Relaxed structures: P-4m2 Si3Ge(112) [diamond structure (110)] on P-4m2 Ga2AsP(112) [zincblende (110)]

1 cell of Si3Ge(112) on 1 of Ga2AsP(112), with [1-10] along [1-10]; the film is strained by +1.2% and +1.1% in the plane and −0.5% along its normal. The learned potential PET-MAD placed the film on the substrate, for up to three pairs of terminations. DFT then relaxed up to 6 Å on each side of the interface, with the rest of the substrate held and the rest of the film rigid, and the same atoms of each slab alone.

The strained slab of P-4m2 Si3Ge(112) [diamond structure (110)] alone (Ge12H4Si36), relaxed in r2SCAN+rVV10:
52
Lattice="5.5327 0 0 0 7.8446 0 0 0 36" pbc="T T F"
Ge 2.797 1.943 6.667
Si 2.614 5.819 6.93
Si 1.607 0.009 7.488
Si 1.548 3.824 7.516
Si 3.867 1.941 8.893
Si 5.267 3.842 8.943
Si 3.973 5.813 8.852
Ge 5.27 7.833 8.906
Si 2.558 1.907 10.848
Si 1.196 3.854 10.836
Ge 2.576 5.841 10.819
Si 1.187 7.816 10.86
Si 3.949 1.873 12.769
Ge 5.306 3.872 12.778
Si 3.947 5.869 12.788
Si 5.333 7.793 12.779
Ge 2.54 1.92 14.706
Si 1.18 3.917 14.716
Si 2.566 5.841 14.707
Si 1.183 7.766 14.697
Si 3.947 1.966 16.644
Si 5.333 3.889 16.636
Si 3.949 5.814 16.625
Ge 5.306 7.813 16.634
Si 1.18 0.013 18.573
Si 2.566 1.937 18.564
Si 1.183 3.862 18.554
Ge 2.54 5.861 18.563
Si 3.949 1.91 20.482
Ge 5.306 3.909 20.491
Si 3.947 5.906 20.501
Si 5.333 7.83 20.492
Ge 2.54 1.957 22.419
Si 1.18 3.954 22.429
Si 2.566 5.878 22.42
Si 1.183 7.802 22.41
Si 5.325 3.923 24.337
Si 3.947 5.852 24.329
Ge 5.314 7.838 24.349
Si 3.952 1.986 24.357
Si 1.18 3.898 26.247
Si 1.198 0.024 26.282
Si 2.551 1.967 26.253
Ge 2.553 5.878 26.279
Si 5.305 0.021 28.149
Si 3.941 1.943 28.146
Ge 5.296 3.91 28.163
Si 3.993 5.91 28.182
H 0.603 0.051 29.392
H 3.096 1.94 29.379
H 0.648 3.887 29.422
H 3.141 5.912 29.408
